Relaxed structures: AgY on amorphous HfO2

The learned potential PET-MAD made the oxide and the electrode by melting and quenching. DFT then relaxed the atoms toward forces of 0.1 eV/Å.

A periodic stack of oxide and electrode (Ag24Hf42O84Y24), relaxed in r2SCAN:
174
Lattice="10.5 0 0 0 10.5 0 0 0 25.6011" pbc="T T T"
Hf 1.639 0.288 0.024
Hf 8.545 0.533 0.079
O 8.661 2.634 0.141
Hf 3.725 5.377 0.208
O 10.3 9.675 0.2
Hf 5.126 0.066 0.296
O 7.114 9.648 0.756
Hf 6.799 6.478 0.86
O 1.094 2.061 0.981
O 0.258 7.47 1.402
O 5.414 5.329 1.579
O 4.534 9.135 1.622
O 3.382 3.994 1.728
O 0.501 4.514 1.658
O 2.917 6.541 1.981
O 1.822 9.954 1.952
O 9.102 0.502 2.091
O 5.548 0.94 2.064
O 8.262 5.858 2.092
Hf 10.411 9.314 2.371
Hf 1.793 3.071 2.54
O 6.475 7.541 2.566
Hf 6.496 9.492 2.692
Hf 0.871 6.157 2.872
Hf 4.249 5.368 3.232
Hf 3.253 8.72 3.213
O 8.795 8.471 3.426
O 6.794 2.689 3.496
O 2.884 1.76 3.641
O 0.235 2.234 3.634
Hf 8.674 1.817 3.799
O 1.315 7.899 3.833
Hf 4.987 1.656 3.881
O 2.137 4.758 3.923
Hf 7.991 6.605 3.853
O 7.346 0.139 4.124
O 4.912 9.927 4.076
O 6.166 5.591 4.338
O 4.074 7.133 4.334
O 0.015 10.111 4.322
O 9.946 5.909 4.356
O 4.491 3.674 4.493
O 8.63 3.651 4.774
O 2.555 9.794 4.824
Hf 1.391 1.079 4.956
O 6.92 8.136 5.228
Hf 6.615 3.771 5.253
Hf 8.712 9.593 5.286
O 9.008 1.15 5.686
O 6.104 1.731 5.797
Hf 2.763 4.112 5.899
Hf 9.999 4.534 5.985
Hf 5.492 6.812 6.031
Hf 1.246 8.701 5.96
Hf 5.653 10.059 6.041
O 0.996 2.889 6.072
O 9.792 8.32 6.433
O 1.297 5.408 6.531
O 4.26 5.246 6.643
O 1.04 0.074 6.738
O 4.764 8.474 6.902
O 7.497 9.907 7
Ag 3.861 1.597 7.051
Y 7.659 1.594 7.518
Ag 7.569 5.409 7.524
O 2.061 7.916 7.583
Y 1.198 1.758 8.153
Y 8.389 8.196 8.248
Y 4.869 4.098 8.518
Y 1.109 6.145 8.609
Ag 9.329 3.742 8.776
Y 3.704 8.714 8.806
Ag 4.982 0.934 9.47
Ag 0.323 9.45 9.684
Ag 6.48 9.26 10.45
Y 6.349 6.319 10.538
Ag 1.031 3.673 10.582
Ag 6.685 2.908 10.715
Ag 3.363 5.546 10.659
Y 9.179 1.244 10.768
Ag 3.57 2.659 11.22
Ag 1.379 7.408 11.357
Y 8.924 4.731 11.621
Y 2.008 10.47 11.914
Y 9.067 8.395 12.188
Y 5.726 0.601 12.526
Y 4.139 7.735 12.711
Ag 0.296 2.165 13.005
Y 5.369 3.988 13.16
Y 1.772 4.739 13.36
Ag 2.971 1.964 14.034
Ag 1.469 7.673 14.151
Y 8.173 2.299 14.434
Ag 9.428 4.864 14.556
Y 6.922 6.464 14.579
Ag 7.484 9.671 14.661
Ag 3.052 9.847 14.86
Ag 3.867 5.937 15.035
Y 0.015 10.23 15.158
Ag 9.486 7.519 15.294
Ag 0.485 2.647 15.8
Ag 5.162 8.43 15.881
Y 5.263 1.098 15.964
Ag 5.963 4.009 16.421
Ag 3.038 3.639 16.478
Y 0.607 5.541 16.904
Ag 0.689 8.456 17.555
Y 7.849 8.501 17.654
Y 2.331 0.697 17.858
Y 3.857 6.382 17.891
O 4.755 1.001 18.172
Y 8.812 2.734 18.267
O 8.313 0.194 18.718
O 10.488 4.626 18.829
Hf 4.628 3.008 18.891
O 6.249 8.982 19.107
O 0.191 1.748 19.172
O 7.797 6.912 19.236
Hf 6.323 0.463 19.477
O 3.034 4.684 19.5
Hf 10.094 10.328 19.578
Hf 1.443 3.398 19.663
O 4.847 6.749 19.723
O 2.949 1.926 19.815
O 1.714 9.956 20.049
Hf 9.346 5.982 20.087
O 8.4 4.098 20.177
O 5.32 4.081 20.535
O 9.906 8.377 20.533
Hf 6.446 7.65 20.632
O 7.352 1.258 21.002
O 5.055 0.228 21.116
Hf 1.409 8.118 21.128
Hf 6.964 3.207 21.248
Hf 4.054 5.544 21.175
Hf 3.117 0.342 21.277
O 9.938 0.218 21.611
O 0.867 3.24 21.563
O 2.235 6.349 21.609
O 7.133 9.249 21.715
O 8.076 6.885 21.805
O 10.289 5.784 21.887
O 3.05 8.939 22.049
O 5.047 7.008 22.267
O 3.29 4.197 22.52
Hf 9.008 8.786 22.496
Hf 10.076 1.954 22.643
Hf 6.597 0.453 22.836
O 2.559 1.322 22.833
O 7.181 4.537 22.81
O 5.513 2.312 22.907
O 0.533 8.365 22.927
O 8.085 2.201 23.023
Hf 1.39 4.991 23.021
Hf 8.785 5.714 23.425
O 9.969 3.85 23.56
Hf 3.991 8.022 23.749
Hf 3.678 2.692 23.832
O 8.329 10.217 23.781
O 5.179 9.686 23.963
O 8.995 7.606 24.216
O 2.556 6.478 24.344
O 0.177 1.377 24.411
Hf 6.939 3.33 24.487
O 2.069 3.811 24.706
O 0.161 5.747 24.667
O 4.96 3.926 24.929
O 2.338 9.021 24.869
O 6.594 1.27 24.988
Hf 0.588 7.732 24.952
O 7.691 5.163 25.143
O 5.041 6.921 25.19
O 3.51 1.186 25.376
Hf 0.042 3.514 25.544

A periodic stack of oxide and electrode (Ag24Hf42O84Y24), relaxed in r2SCAN:
174
Lattice="10.5 0 0 0 10.5 0 0 0 25.2798" pbc="T T T"
O 1.025 0.989 0.111
O 6.869 9.076 0.09
Hf 5.593 3.26 0.317
Hf 7.933 0.282 0.391
O 9.509 8.278 0.396
O 4.731 1.462 0.675
O 7.41 2.189 0.765
O 1.229 6.038 1.048
Hf 2.616 7.714 1.009
O 3.992 9.285 1.023
O 3.949 3.728 1.529
O 9.555 0.125 1.667
O 4.337 6.93 1.813
O 2.568 0.975 1.94
O 7.089 7.1 1.877
Hf 5.706 8.63 1.851
Hf 0.578 1.571 2.043
O 9.748 3.275 2.033
O 6.293 4.236 2.014
O 1.48 8.808 2.24
O 6.982 10.232 2.157
Hf 10.003 8.648 2.417
Hf 0.401 4.958 2.587
O 9.545 6.535 2.594
Hf 4.082 2.019 2.794
Hf 7.742 2.975 2.761
Hf 4.43 5.2 2.801
O 1.551 3.169 3.068
O 6.022 1.766 3.398
O 2.426 5.648 3.358
O 0.539 0.637 3.84
Hf 7.772 6.528 3.769
O 8.48 8.644 3.897
O 5.697 8.848 3.912
O 8.475 1.549 4.045
O 8.269 4.54 4.007
O 5.825 5.796 4.167
Hf 7.096 10.456 4.196
O 4.039 3.663 4.282
O 3.444 0.862 4.356
O 0.473 8.237 4.356
Hf 2.006 9.887 4.598
O 0.376 5.264 4.66
O 3.176 8.14 4.674
Hf 1.915 3.69 5.003
Hf 1.802 6.75 5.074
O 10.446 3.086 5.515
Hf 9.824 1.216 5.585
O 8.609 6.627 5.707
O 5.813 0.182 5.828
Hf 4.87 8.725 5.883
O 8.445 10.254 5.876
Hf 9.117 4.532 6.047
Hf 5.088 4.945 5.96
Hf 9.557 8.469 5.975
O 2.841 5.208 6.125
O 0.595 10.163 6.127
Hf 4.2 1.361 6.348
O 2.33 2.324 6.399
O 3.164 9.945 6.403
O 5.205 6.878 6.457
O 7.03 4.691 6.614
O 0.845 7.481 6.687
O 4.871 3.161 6.946
Y 7.11 6.832 7.792
Y 7.183 10.325 7.789
Y 1.708 10.474 8.073
Y 2.79 3.607 8.294
Y 6.66 3.33 8.422
Ag 9.474 1.79 8.576
Y 1.173 6.861 8.653
Ag 9.751 4.612 8.921
Ag 9.298 8.724 9.046
Ag 4.532 8.892 9.1
Ag 4.316 1.24 9.196
Ag 4.397 6.065 9.185
Ag 1.238 1.871 10.401
Ag 1.506 4.866 10.77
Ag 7.532 5.223 10.789
Ag 1.211 9.444 10.79
Ag 6.39 1.153 10.966
Y 9.088 0.101 11.416
Y 4.756 4.299 11.394
Y 6.383 8.238 11.407
Y 9.823 7.067 11.64
Y 2.89 7.371 11.701
Y 3.628 0.665 12.033
Y 9.738 3.468 12.078
Ag 2.366 3.199 12.66
Ag 6.959 2.97 12.993
Ag 4.79 6.408 13.637
Ag 8.422 8.663 13.717
Y 7.605 5.788 14.015
Ag 4.003 9.031 14.041
Y 6.449 0.414 14.267
Y 1.13 9.192 14.274
Y 1.115 5.516 14.365
Ag 9.546 0.696 14.469
Y 4.331 3.73 14.932
Ag 1.331 2.413 15.003
Ag 6.091 8.102 15.54
Ag 3.695 0.891 15.71
Ag 3.401 6.583 15.949
Y 9.127 3.052 16.1
Ag 9.481 6.055 16.313
Ag 6.232 2.233 16.551
Y 8.658 8.949 16.711
Ag 1.045 7.96 17.184
Y 1.07 0.669 17.471
Y 3.881 9.082 17.536
Y 1.874 4.614 17.837
Y 6.206 6.197 17.817
O 9.74 2.188 18.084
O 8.034 10.061 18.482
O 2.114 2.476 18.716
Hf 4.151 1.778 18.772
Hf 9.137 5.79 18.933
O 5.006 10.463 18.909
Hf 7.934 1.499 18.951
O 6.137 2.444 19.201
O 4.907 7.879 19.231
O 7.599 4.639 19.347
O 5.012 5.216 19.292
O 7.637 7.361 19.442
O 0.145 4.494 19.62
Hf 6.491 9.262 19.618
O 0.543 0.386 19.698
O 2.393 5.498 19.791
Hf 0.391 2.426 19.948
O 10.173 7.233 20.13
Hf 3.971 6.565 20.405
Hf 6.01 3.959 20.499
Hf 0.655 9.107 20.497
O 9.022 2.077 20.618
O 7.094 0.466 20.68
O 4.137 2.575 20.733
O 2.195 7.677 21.036
Hf 0.902 5.868 21.12
Hf 8.296 7.341 21.445
O 6.634 8.595 21.574
O 9.441 9.108 21.639
O 4.426 4.891 21.68
O 1.268 2.508 21.768
O 9.389 5.5 21.806
O 6.85 5.745 22.094
O 6.906 3.057 22.214
Hf 7.949 1.315 22.28
O 4.439 7.395 22.312
Hf 3.185 3.221 22.367
O 1.267 9.712 22.391
O 1.92 4.909 22.584
Hf 2.679 8.252 23.049
Hf 8.255 4.478 23.135
O 0.65 7.156 23.06
O 9.249 2.757 23.217
Hf 5.17 5.697 23.411
Hf 5.955 9.006 23.447
O 8.322 7.886 23.478
O 6.806 0.384 23.673
O 2.777 1.69 23.662
Hf 0.588 1.938 23.699
Hf 10.184 8.943 23.688
O 4.073 9.666 23.651
O 9.406 0.34 23.905
O 4.415 3.869 24.014
Hf 0.978 5.529 24.385
O 2.952 6.663 24.438
O 5.924 7.206 24.483
O 6.791 4.83 24.594
O 9.342 5.557 24.61
O 0.897 3.599 24.682
O 1.748 8.973 24.804
Hf 3.056 0.4 25.257
Hf 7.905 6.949 25.259

A periodic stack of oxide and electrode (Ag24Hf42O84Y24), relaxed in r2SCAN:
174
Lattice="10.5 0 0 0 10.5 0 0 0 25.3493" pbc="T T T"
Hf 3.546 0.048 0.018
O 8.214 10.145 0.075
O 5.723 0.474 0.182
O 1.45 0.827 0.243
Hf 4.518 3.535 0.378
O 9.682 5.61 0.551
Hf 6.507 9.217 0.844
O 0.009 3.279 1.095
O 7.108 5.121 1.106
O 2.834 8.829 1.206
O 4.525 5.781 1.289
O 1.892 6.085 1.273
Hf 10.314 1.219 1.466
O 7.649 7.578 1.486
Hf 0.982 7.989 1.539
O 8.063 2.251 1.559
O 10.318 9.608 1.632
O 2.838 3.641 1.726
Hf 8.842 4.18 1.836
O 3.557 0.55 1.928
O 5.253 2.615 1.982
O 5.259 8.359 2.26
Hf 6.161 6.475 2.399
O 7.26 10.131 2.575
O 1.249 1.575 2.833
Hf 3.044 5.375 2.963
O 10.182 7.515 3.092
Hf 3.687 9.367 3.096
Hf 3.231 2.111 3.204
Hf 6.611 1.444 3.279
O 2.294 7.835 3.311
Hf 9.02 9.266 3.318
O 9.48 0.796 3.4
O 9.684 4.101 3.54
O 7.149 5.634 3.91
O 4.839 0.863 4.024
O 4.624 6.25 3.973
O 3.998 3.822 4.109
O 1.593 5.499 4.301
O 6.864 3.089 4.397
O 2.506 0.079 4.48
Hf 0.588 0.974 4.699
Hf 0.917 7.585 4.822
O 7.99 8.322 4.836
O 1.865 2.709 4.947
O 4.504 8.882 4.903
O 0.01 9.452 4.883
Hf 5.643 4.557 5.087
O 7.437 0.783 5.21
Hf 0.102 4.332 5.279
Hf 8.148 6.447 5.6
O 10.165 6.362 5.725
Hf 3.901 0.088 6.029
O 9.96 2.236 5.96
O 8.638 4.468 6.002
Hf 4.269 7.25 6.008
Hf 7.893 2.557 6.18
O 6.171 6.29 6.187
O 2.291 7.594 6.33
O 4.347 1.97 6.466
O 4.023 5.124 6.473
Hf 2.941 3.434 6.576
Y 7.591 9.67 6.624
O 6.264 3.657 6.962
O 1.131 4.145 7.066
Ag 4.946 8.973 8.133
Y 0.241 2.609 8.312
Y 5.941 5.559 8.308
Ag 8.738 7.19 8.308
Ag 2.367 0.645 8.497
Y 5.451 1.94 8.475
Y 2.135 8.224 8.457
Ag 8.204 1.21 8.998
Ag 8.576 4.478 9.263
Ag 10.084 9.43 9.443
Ag 2.99 4.379 9.508
Y 7.164 8.796 10.097
Ag 4.095 9.704 10.697
Y 10.373 6.431 10.8
Ag 0.329 1.152 10.867
Ag 5.497 3.996 10.964
Y 3.189 2.021 11.213
Y 4.062 6.699 11.256
Ag 6.16 0.928 11.509
Ag 7.443 6.061 11.513
Ag 0.819 3.803 11.589
Y 8.327 2.893 11.671
Ag 8.789 10.27 12.027
Y 1.45 9.277 12.255
Ag 6.077 8.647 12.856
Ag 1.31 6.253 13.265
Ag 5.539 2.835 13.515
Ag 3.164 4.291 13.583
Y 8.965 7.982 13.922
Y 0.874 1.749 14.006
Y 5.981 5.853 14.027
Y 4.282 0.188 14.076
Y 9.425 4.624 14.184
Ag 3.541 7.63 14.153
Y 7.913 0.943 14.643
Ag 1.639 9.582 15.438
Ag 6.664 9.011 15.648
Ag 7.064 3.546 15.714
Ag 1.48 3.848 15.971
Y 1.21 6.657 16.279
Ag 3.287 1.171 16.818
Y 4.288 4.103 16.809
Y 4.097 8.533 16.941
Y 7.903 6.519 17.191
Y 9.633 2.932 17.39
Y 9.803 9.542 17.373
Y 6.303 0.725 17.918
O 8.7 4.669 18.312
O 0.891 6.432 18.552
O 8.624 8.194 18.628
O 3.349 4.23 19.019
O 6.549 6.451 19.01
O 3.491 7.994 19.009
O 0.566 2.749 19.169
O 0.604 9.729 19.245
Hf 1.402 4.649 19.336
O 6.601 2.405 19.465
Hf 4.506 6.104 19.531
Hf 7.285 4.505 19.681
Hf 1.525 7.975 19.751
Hf 4.632 2.998 20.034
O 6.548 10.232 20.02
Hf 7.361 7.986 20.127
Hf 0.524 1.034 20.18
Hf 4.422 9.558 20.227
O 3.874 1.059 20.325
O 2.659 6.004 20.648
O 9.238 0.983 20.83
O 8.211 6.201 20.893
O 5.303 7.722 20.882
O 5.499 4.802 20.967
O 2.552 9.109 21.139
Hf 7.308 1.337 21.18
O 0.551 4.709 21.235
O 7.849 3.447 21.408
O 0.434 7.567 21.486
O 3.284 3.352 21.739
O 1.566 1.352 21.826
O 5.568 2.305 21.991
O 7.431 8.667 22.044
Hf 9.725 5.952 22.244
O 4.861 9.998 22.31
Hf 3.683 1.331 22.407
Hf 2.322 4.939 22.473
Hf 6.535 4.249 22.756
Hf 1.585 8.581 22.903
Hf 5.493 8.106 22.962
O 7.587 0.73 23.105
O 3.352 7.21 23.123
O 10.494 9.891 23.154
O 8.374 4.934 23.503
Hf 8.582 9.381 23.548
O 0.798 5.704 23.61
O 6.039 6.086 23.595
O 2.573 10.352 23.558
O 9.264 7.417 23.706
Hf 0.763 1.317 23.792
O 1.296 3.257 23.821
O 6.992 8.236 24.439
O 3.809 1.986 24.51
O 6.258 3.237 24.526
O 3.189 4.931 24.533
O 9.528 1.653 24.709
O 1.474 7.9 24.829
Hf 7.928 6.376 24.916
O 4.626 8.639 24.88
Hf 7.447 1.538 24.991
Hf 3.344 6.993 25.176
Hf 1.018 4.603 25.34

A periodic stack of oxide and electrode (Ag24Hf42O84Y24), relaxed in r2SCAN:
174
Lattice="10.5 0 0 0 10.5 0 0 0 26.0429" pbc="T T T"
Hf 5.747 4.857 0.049
O 9.713 0.654 0.129
O 5.058 0.978 0.13
O 9.217 8.655 0.156
Hf 3.363 2.302 0.288
Hf 3.637 7.599 0.35
O 1.395 1.834 0.642
Hf 7.505 7.509 0.632
O 9.073 3.244 0.941
O 7.365 0.097 1.021
O 9.34 6.339 0.969
O 1.838 6.805 1.063
O 5.53 8.233 1.193
O 3.191 9.442 1.215
O 4.281 5.972 1.432
Hf 7.331 2.204 1.62
O 5.592 3.408 1.668
O 6.938 5.747 1.686
Hf 5.235 10.231 1.715
O 2.861 3.665 1.776
O 0.809 9.89 1.893
Hf 9.276 9.879 2.011
O 3.612 1.292 2.217
Hf 9.022 4.894 2.286
O 7.95 8.357 2.523
Hf 2.485 5.45 2.556
O 0.383 4.428 2.934
O 8.797 1.02 2.997
O 6.091 1.184 3.001
O 7.855 3.442 3.124
Hf 2.379 10.45 3.114
Hf 5.44 5.822 3.194
Hf 4.265 3.068 3.329
O 4.529 9.722 3.618
O 1.232 1.341 4.024
O 3.593 6.601 3.969
O 8.365 5.778 4.112
O 9.749 9.272 4.059
O 2.658 4.13 4.423
O 5.72 4.244 4.447
O 1.073 6.793 4.357
Hf 0.786 3.215 4.462
Hf 7.968 7.837 4.452
O 6.016 7.388 4.571
O 2.298 9.231 4.759
O 4.16 1.827 4.944
Hf 5.62 0.599 5.001
Hf 8.975 0.698 4.99
Hf 7.606 3.78 5.115
O 9.493 2.706 5.213
Hf 4.236 8.292 5.184
O 7.551 9.72 5.41
O 7.2 1.818 5.496
Hf 0.572 8.483 5.455
Hf 2.28 5.829 5.617
O 0.692 4.528 6.14
O 9.133 7.593 6.164
O 4.934 9.737 6.279
O 10.18 10.317 6.498
O 3.546 7.059 6.617
O 7.963 4.846 6.837
O 1.041 7.043 6.879
Hf 9.802 5.79 6.987
Y 8.37 9.132 7.728
Y 1.057 0.564 8.128
Ag 3.976 10.125 8.519
Y 2.378 7.512 8.588
Y 6.897 5.149 8.812
Ag 5.855 7.941 9.258
Ag 9.556 6.589 9.597
Ag 6.375 0.176 9.789
Y 1.056 4.335 9.919
Y 4.275 2.377 10.037
Ag 0.173 9.15 10.003
Ag 3.891 5.375 10.107
Y 8.522 2.026 10.356
Y 8.041 8.801 11.407
Y 4.103 9.332 11.545
Ag 5.804 6.482 11.717
Y 1.019 0.969 11.763
Ag 6.196 3.667 11.928
Y 8.697 5.312 12.102
Y 1.023 7.54 12.456
Ag 0.813 3.944 12.68
Ag 3.757 1.876 13.004
Y 3.588 4.893 13.225
Ag 9.049 2.465 13.319
Y 6.502 0.892 13.365
Ag 9.745 10.271 13.995
Ag 8.94 7.586 14.181
Y 5.939 7.67 14.361
Y 2.406 10.273 14.827
Y 6.926 4.17 14.927
Ag 1.734 2.687 14.977
Ag 2.465 7.166 15.047
Y 0.065 5.249 15.219
Ag 5.12 10.015 15.863
Ag 4.212 3.158 15.951
Ag 7.851 9.504 16.058
Ag 4.745 5.949 16.279
Ag 6.591 1.698 16.374
Y 9.5 1.841 16.407
Ag 7.898 6.497 16.582
Y 0.139 8.495 16.81
Ag 3.2 8.609 17.261
Ag 1.596 2.292 17.844
Y 2.448 5.045 17.844
Ag 9.854 4.899 17.958
Y 4.205 1.15 18.256
Y 6.106 4.337 18.423
Y 5.954 7.989 18.42
O 9.219 1.292 18.515
O 0.332 8.922 19.028
Hf 0.249 0.361 19.556
O 6.001 2.266 19.555
O 7.922 4.127 19.728
O 4.253 4.244 19.678
O 4.08 8.018 19.793
Hf 8.023 2.131 19.941
O 6.092 6.183 19.906
O 2.072 5.754 20
Hf 0.331 7.139 20.13
O 6.403 9.364 20.127
O 4.117 0.748 20.409
O 8.812 7.612 20.491
Hf 4.071 6.095 20.623
O 9.026 0.022 20.674
Hf 1.028 3.876 20.667
O 10.027 2.555 20.832
Hf 7.859 5.777 20.974
Hf 4.612 2.798 21.149
O 9.973 5.443 21.104
Hf 4.559 9.452 21.099
O 0.977 0.51 21.505
O 2.505 2.719 21.501
Hf 7.801 9.062 21.546
O 1.312 7.867 21.664
O 7.759 1.734 21.916
O 4.112 4.746 22.232
O 7.06 7.217 22.288
O 4.126 7.427 22.322
Hf 9.744 1.108 22.435
O 1.276 4.662 22.602
O 7.951 4.67 22.679
O 5.91 9.494 22.684
O 3.208 9.957 22.668
Hf 2.324 1.341 22.995
O 4.496 1.732 23.059
O 8.852 9.88 23.177
Hf 9.911 4.963 23.299
Hf 2.381 8.152 23.262
Hf 7.036 2.914 23.394
O 9.387 2.796 23.765
Hf 5.791 7.458 23.838
Hf 2.995 4.729 23.89
O 9.809 6.8 23.894
O 0.569 0.877 24.088
Hf 4.959 0.143 24.244
O 6.889 1.002 24.313
O 2.131 6.475 24.448
O 2.057 2.963 24.454
O 4.185 8.662 24.684
O 4.549 6.136 24.846
O 1.246 8.689 24.939
O 2.971 0.606 24.982
O 6.812 8.8 25.045
Hf 8.216 10.214 25.069
O 6.966 6.29 25.154
O 4.226 3.756 25.27
O 0.169 4.746 25.252
O 6.917 3.45 25.362
Hf 10.483 2.724 25.548
Hf 0.261 6.88 25.632
Hf 1.268 10.408 25.948

A periodic stack of oxide and electrode (Ag24Hf42O84Y24), relaxed in r2SCAN:
174
Lattice="10.5 0 0 0 10.5 0 0 0 25.2885" pbc="T T T"
Hf 2.728 4.313 0.18
Hf 1.137 1.033 0.251
Hf 8.289 0.98 0.413
O 8.164 4.971 0.626
O 2.202 9.883 0.73
O 0.516 4.606 0.858
O 9.966 10.127 0.914
O 9.87 2.225 0.968
O 6.663 2.049 1.1
O 2.017 7.53 1.114
O 2.139 2.383 1.333
O 10.164 7.556 1.614
O 4.564 9.226 1.576
O 7.401 10.054 1.587
O 7.558 7.259 1.763
O 6.001 4.546 1.945
O 2.869 5.216 1.857
Hf 1.119 6.096 2.279
Hf 8.818 8.801 2.42
Hf 2.772 8.917 2.531
Hf 10.029 3.343 2.614
O 4.513 1.171 2.686
Hf 7.723 5.47 2.798
Hf 5.907 2.761 3.006
O 8.057 3.382 3.006
O 9.744 5.371 2.965
Hf 5.841 10.034 3.018
O 1.837 0.042 3.299
Hf 2.744 2.034 3.291
O 1.279 3.601 3.621
O 9.797 1.558 3.689
O 1.892 7.437 3.727
O 6.784 1.095 3.915
O 4.123 3.365 3.907
O 7.28 8.899 3.893
O 4.28 9.058 4.135
O 9.975 8.825 4.181
O 7.869 6.378 4.718
Hf 0.366 0.305 4.895
O 6.506 3.533 4.884
Hf 8.183 2.092 5.062
O 2.021 1.702 5.24
O 9.376 3.773 5.292
Hf 0.854 7.655 5.48
Hf 4.806 4.324 5.618
O 0.543 5.656 5.625
Hf 0.908 3.517 5.694
O 8.848 0.045 5.758
Hf 8.091 8.648 5.755
Hf 4.323 8.303 6.008
Hf 8.97 5.551 6.172
O 4.735 6.283 6.203
O 2.846 4.07 6.274
O 0.99 9.604 6.404
O 9.655 7.54 6.614
O 6.176 8.772 6.554
O 2.474 7.516 6.683
O 7.749 1.994 7.024
Y 3.134 1.863 7.303
Y 9.534 1.033 7.792
Y 2.867 5.595 7.93
Y 6.269 6.495 7.869
Y 6.362 3.032 8.264
Y 1.998 9.043 8.382
Ag 0.712 3.485 8.525
Y 6.181 9.873 8.67
Y 9.173 7.516 8.895
Ag 8.755 4.638 9.036
Ag 4.398 7.777 9.702
Ag 1.69 1.014 9.942
Ag 0.773 5.993 10.149
Ag 3.466 3.183 10.158
Ag 8.129 2.309 10.535
Ag 5.983 5.145 10.526
Ag 6.972 7.911 11.049
Y 9.488 10.231 11.012
Y 0.61 3.354 11.425
Y 3.437 5.885 11.617
Y 3.579 9.949 11.655
Y 8.265 5.082 12.247
Y 5.565 2.61 12.276
Ag 6.659 10.466 12.283
Y 0.385 7.254 12.841
Ag 8.779 1.904 13.161
Ag 2.812 2.694 13.202
Ag 5.634 5.218 13.746
Y 0.962 0.333 13.807
Ag 8.713 9.137 13.776
Y 5.713 8.135 13.931
Ag 2.736 8.323 14.137
Ag 0.026 4.182 14.265
Ag 4.159 0.351 14.492
Y 2.724 5.235 14.785
Ag 8.68 6.395 14.952
Ag 7.649 3.683 15.175
Ag 4.953 2.976 15.386
Y 7.033 0.762 15.466
Ag 9.907 1.897 15.799
Ag 0.889 7.097 16.133
Ag 7.353 8.319 16.339
Y 2.429 2.025 16.572
Y 5.733 5.516 16.858
Y 10.114 9.592 16.91
Y 3.507 8.406 17.13
Y 9.688 4.639 17.23
Ag 2.555 5.062 17.603
O 7.254 5.076 18.439
O 5.277 6.973 18.635
O 2.661 1.628 18.704
Hf 7.331 3.067 18.947
O 9.147 8.198 18.947
O 7.451 0.955 19.024
O 9.354 3.23 19.017
O 0.037 10.271 19.048
O 10.394 5.564 19.065
Hf 7.404 7.11 19.111
Hf 0.591 7.366 19.12
O 4.208 9.761 19.184
O 5.302 2.53 19.316
Hf 2.048 10.326 19.254
O 2.524 8.078 19.396
O 6.705 8.918 19.762
Hf 5.576 0.552 19.942
Hf 8.628 9.983 20.038
Hf 3.354 2.98 20.147
Hf 4.451 7.837 20.242
O 2.176 4.675 20.263
Hf 0.081 4.002 20.476
O 8.198 6.209 20.845
O 1.382 2.414 20.905
O 7.372 3.48 20.942
O 0.352 8.017 21.079
O 4.2 1.353 21.274
O 1.882 10.302 21.301
O 9.412 0.86 21.357
O 6.858 0.498 21.517
O 5.354 6.104 21.451
O 0.281 5.517 21.786
O 3.096 7.094 21.772
O 8.546 8.939 21.781
O 5.119 8.787 21.919
O 3.574 3.679 22.125
Hf 6.956 5.173 22.133
O 9.661 3.196 22.238
Hf 0.61 1.155 22.251
Hf 2.249 5.254 22.35
Hf 9.425 7.142 22.392
Hf 1.804 8.618 22.401
Hf 7.96 2.055 22.46
O 7.152 7.274 22.944
Hf 6.853 9.396 22.92
O 6.221 3.165 23.115
Hf 4.386 2.113 23.217
Hf 4.762 7.086 23.322
O 8.714 5.421 23.503
O 0.817 7.261 23.58
O 0.795 9.934 23.694
O 5.41 0.431 23.84
O 1.396 4.167 23.844
O 8.057 0.329 23.852
O 3.288 8.552 23.866
O 0.221 1.942 24.038
O 3.394 5.756 24.073
O 2.891 1.114 24.214
O 6.056 5.561 24.23
O 8.197 2.781 24.436
O 9.084 7.98 24.445
Hf 9.929 3.933 24.454
O 5.808 8.411 24.601
O 4.426 3.281 25.036
Hf 7.599 6.778 25.004
Hf 4.131 9.89 24.98
Hf 6.457 3.758 25.277
Hf 0.529 8.443 25.255
